Relaxed structures from a DFT study of the reaction F* + SiF3* → SiF4 (ligand's removal by a reducing agent's fragment; following SiF4 → SiF3* + F*; the grafted Si is bonded to three Mo of the surface) on bare Mo(110)

They can include metastable forms and reference structures, such as a clean host or a free molecule. Learned potentials proposed many of the starting structures, and made any amorphous part.

A slab (F4Mo64Si), relaxed in r2SCAN+rVV10 with the first 32 atoms held:
69
Lattice="10.8912 0 0 -3.6304 10.2683 0 0 0 22.5" pbc="T T F"
Mo 0.908 1.284 6
Mo 3.63 1.284 6
Mo 6.353 1.284 6
Mo 9.076 1.284 6
Mo 0 3.851 6
Mo 2.723 3.851 6
Mo 5.446 3.851 6
Mo 8.168 3.851 6
Mo -0.908 6.418 6
Mo 1.815 6.418 6
Mo 4.538 6.418 6
Mo 7.261 6.418 6
Mo -1.815 8.985 6
Mo 0.908 8.985 6
Mo 3.63 8.985 6
Mo 6.353 8.985 6
Mo 0 0 8.223
Mo 2.723 0 8.223
Mo 5.446 0 8.223
Mo 8.168 0 8.223
Mo -0.908 2.567 8.223
Mo 1.815 2.567 8.223
Mo 4.538 2.567 8.223
Mo 7.261 2.567 8.223
Mo -1.815 5.134 8.223
Mo 0.908 5.134 8.223
Mo 3.63 5.134 8.223
Mo 6.353 5.134 8.223
Mo -2.723 7.701 8.223
Mo 0 7.701 8.223
Mo 2.723 7.701 8.223
Mo 5.446 7.701 8.223
Mo -0.001 3.848 10.444
Mo 5.458 3.851 10.449
Mo 8.182 3.88 10.414
Mo -1.814 8.974 10.445
Mo 0.917 1.284 10.466
Mo 3.635 1.28 10.475
Mo 6.351 1.268 10.455
Mo 9.07 1.289 10.464
Mo 2.726 3.838 10.467
Mo -0.904 6.424 10.459
Mo 1.816 6.416 10.457
Mo 4.541 6.414 10.453
Mo 7.258 6.421 10.453
Mo 0.9 8.976 10.453
Mo 3.631 8.989 10.457
Mo 6.351 8.988 10.456
Mo -0.89 2.558 12.591
Mo 1.746 2.613 12.617
Mo 4.562 2.594 12.641
Mo 7.203 2.563 12.6
Mo 0.926 5.114 12.587
Mo 3.631 5.142 12.58
Mo 6.343 5.129 12.597
Mo 9.069 5.114 12.564
Mo -2.722 7.701 12.587
Mo -0.022 7.72 12.581
Mo 2.718 7.685 12.58
Mo 5.46 7.674 12.585
Mo -0.887 10.233 12.616
Mo 1.872 10.208 12.609
Mo -3.622 10.256 12.566
Mo 4.603 10.241 12.656
F 3.046 1.693 14.056
Si 6.924 1.406 14.773
F 5.566 0.422 14.885
F 8.015 0.17 15.008
F 6.907 2.076 16.21

A slab (F4Mo64Si), relaxed in r2SCAN+rVV10 with the first 32 atoms held:
69
Lattice="10.8912 0 0 -3.6304 10.2683 0 0 0 22.5" pbc="T T F"
Mo 0.908 1.284 6
Mo 3.63 1.284 6
Mo 6.353 1.284 6
Mo 9.076 1.284 6
Mo 0 3.851 6
Mo 2.723 3.851 6
Mo 5.446 3.851 6
Mo 8.168 3.851 6
Mo -0.908 6.418 6
Mo 1.815 6.418 6
Mo 4.538 6.418 6
Mo 7.261 6.418 6
Mo -1.815 8.985 6
Mo 0.908 8.985 6
Mo 3.63 8.985 6
Mo 6.353 8.985 6
Mo 0 0 8.223
Mo 2.723 0 8.223
Mo 5.446 0 8.223
Mo 8.168 0 8.223
Mo -0.908 2.567 8.223
Mo 1.815 2.567 8.223
Mo 4.538 2.567 8.223
Mo 7.261 2.567 8.223
Mo -1.815 5.134 8.223
Mo 0.908 5.134 8.223
Mo 3.63 5.134 8.223
Mo 6.353 5.134 8.223
Mo -2.723 7.701 8.223
Mo 0 7.701 8.223
Mo 2.723 7.701 8.223
Mo 5.446 7.701 8.223
Mo 6.38 1.301 10.398
Mo 9.079 1.283 10.449
Mo -0.912 6.412 10.446
Mo 0.903 1.285 10.45
Mo 3.634 1.287 10.48
Mo -0.002 3.85 10.452
Mo 5.436 3.85 10.469
Mo 2.724 3.851 10.471
Mo 8.173 3.856 10.455
Mo 1.812 6.425 10.454
Mo 4.529 6.426 10.454
Mo 7.256 6.419 10.462
Mo -1.814 8.984 10.462
Mo 0.894 8.979 10.45
Mo 3.627 8.988 10.459
Mo 6.35 8.986 10.454
Mo 2.66 0.029 12.616
Mo 10.867 0.001 12.586
Mo 4.612 2.518 12.619
Mo -0.88 2.562 12.586
Mo 1.763 2.615 12.613
Mo 7.233 2.558 12.573
Mo 6.367 5.136 12.579
Mo 9.063 5.123 12.585
Mo 0.844 5.173 12.573
Mo 3.6 5.171 12.628
Mo 0.011 7.697 12.629
Mo 2.758 7.671 12.596
Mo 5.447 7.687 12.592
Mo 8.14 7.702 12.573
Mo 1.812 10.262 12.606
Mo 4.53 10.265 12.59
F 3.327 3.377 14.074
Si 0.799 9.616 14.776
F 0.285 8.029 14.932
F -0.728 10.267 14.956
F 1.412 9.858 16.219

A slab (F4Mo64Si), relaxed in r2SCAN+rVV10 with the first 32 atoms held:
69
Lattice="10.8912 0 0 -3.6304 10.2683 0 0 0 22.5" pbc="T T F"
Mo 0.908 1.284 6
Mo 3.63 1.284 6
Mo 6.353 1.284 6
Mo 9.076 1.284 6
Mo 0 3.851 6
Mo 2.723 3.851 6
Mo 5.446 3.851 6
Mo 8.168 3.851 6
Mo -0.908 6.418 6
Mo 1.815 6.418 6
Mo 4.538 6.418 6
Mo 7.261 6.418 6
Mo -1.815 8.985 6
Mo 0.908 8.985 6
Mo 3.63 8.985 6
Mo 6.353 8.985 6
Mo 0 0 8.223
Mo 2.723 0 8.223
Mo 5.446 0 8.223
Mo 8.168 0 8.223
Mo -0.908 2.567 8.223
Mo 1.815 2.567 8.223
Mo 4.538 2.567 8.223
Mo 7.261 2.567 8.223
Mo -1.815 5.134 8.223
Mo 0.908 5.134 8.223
Mo 3.63 5.134 8.223
Mo 6.353 5.134 8.223
Mo -2.723 7.701 8.223
Mo 0 7.701 8.223
Mo 2.723 7.701 8.223
Mo 5.446 7.701 8.223
Mo 9.076 1.286 10.448
Mo 0.001 3.85 10.446
Mo 2.715 3.854 10.442
Mo -0.92 6.405 10.443
Mo 0.923 8.992 10.437
Mo 3.631 8.981 10.443
Mo 0.915 1.283 10.453
Mo 3.635 1.288 10.47
Mo 6.358 1.285 10.474
Mo 5.45 3.844 10.474
Mo 8.177 3.845 10.452
Mo 1.812 6.42 10.452
Mo 4.534 6.416 10.453
Mo 7.257 6.416 10.456
Mo -1.802 8.977 10.47
Mo 6.361 8.979 10.451
Mo 2.701 0.012 12.622
Mo 10.874 0.022 12.56
Mo 7.303 2.548 12.625
Mo 1.826 2.577 12.58
Mo 4.473 2.622 12.608
Mo 9.954 2.569 12.589
Mo -1.806 5.122 12.567
Mo 0.917 5.128 12.589
Mo 3.649 5.118 12.587
Mo 6.348 5.143 12.576
Mo 0.024 7.687 12.61
Mo 2.715 7.732 12.599
Mo 5.43 7.697 12.579
Mo 8.165 7.687 12.643
Mo 1.872 10.229 12.599
Mo 4.604 10.223 12.584
F 5.73 1.719 14.066
Si -0.902 8.354 14.816
F -2.506 7.976 15.014
F -1.017 9.999 15.006
F -0.306 7.916 16.218

A slab (F4Mo64Si), relaxed in r2SCAN+rVV10 with the first 32 atoms held:
69
Lattice="10.8912 0 0 -3.6304 10.2683 0 0 0 22.5" pbc="T T F"
Mo 0.908 1.284 6
Mo 3.63 1.284 6
Mo 6.353 1.284 6
Mo 9.076 1.284 6
Mo 0 3.851 6
Mo 2.723 3.851 6
Mo 5.446 3.851 6
Mo 8.168 3.851 6
Mo -0.908 6.418 6
Mo 1.815 6.418 6
Mo 4.538 6.418 6
Mo 7.261 6.418 6
Mo -1.815 8.985 6
Mo 0.908 8.985 6
Mo 3.63 8.985 6
Mo 6.353 8.985 6
Mo 0 0 8.223
Mo 2.723 0 8.223
Mo 5.446 0 8.223
Mo 8.168 0 8.223
Mo -0.908 2.567 8.223
Mo 1.815 2.567 8.223
Mo 4.538 2.567 8.223
Mo 7.261 2.567 8.223
Mo -1.815 5.134 8.223
Mo 0.908 5.134 8.223
Mo 3.63 5.134 8.223
Mo 6.353 5.134 8.223
Mo -2.723 7.701 8.223
Mo 0 7.701 8.223
Mo 2.723 7.701 8.223
Mo 5.446 7.701 8.223
Mo 9.087 1.301 10.438
Mo 0.003 3.855 10.443
Mo 5.461 3.85 10.447
Mo 4.54 6.414 10.449
Mo -1.814 8.976 10.45
Mo 3.622 8.969 10.435
Mo 0.919 1.281 10.462
Mo 3.638 1.277 10.475
Mo 6.365 1.278 10.469
Mo 2.723 3.842 10.463
Mo 8.163 3.854 10.459
Mo -0.908 6.416 10.463
Mo 1.812 6.412 10.453
Mo 7.257 6.42 10.46
Mo 0.901 8.983 10.455
Mo 6.353 8.988 10.456
Mo -0.872 2.546 12.568
Mo 1.752 2.608 12.616
Mo 4.556 2.577 12.587
Mo 7.225 2.59 12.63
Mo -1.803 5.142 12.578
Mo 0.932 5.115 12.587
Mo 3.634 5.15 12.578
Mo 6.349 5.154 12.58
Mo -2.72 7.705 12.591
Mo -0.019 7.72 12.584
Mo 2.731 7.686 12.569
Mo 5.457 7.691 12.598
Mo -0.891 10.23 12.618
Mo 1.866 10.205 12.637
Mo 4.561 10.263 12.624
Mo 7.248 10.258 12.587
F 3.044 1.697 14.056
Si 7.225 0.668 14.812
F 5.605 0.29 14.963
F 7.085 2.307 15.018
F 7.773 0.217 16.228
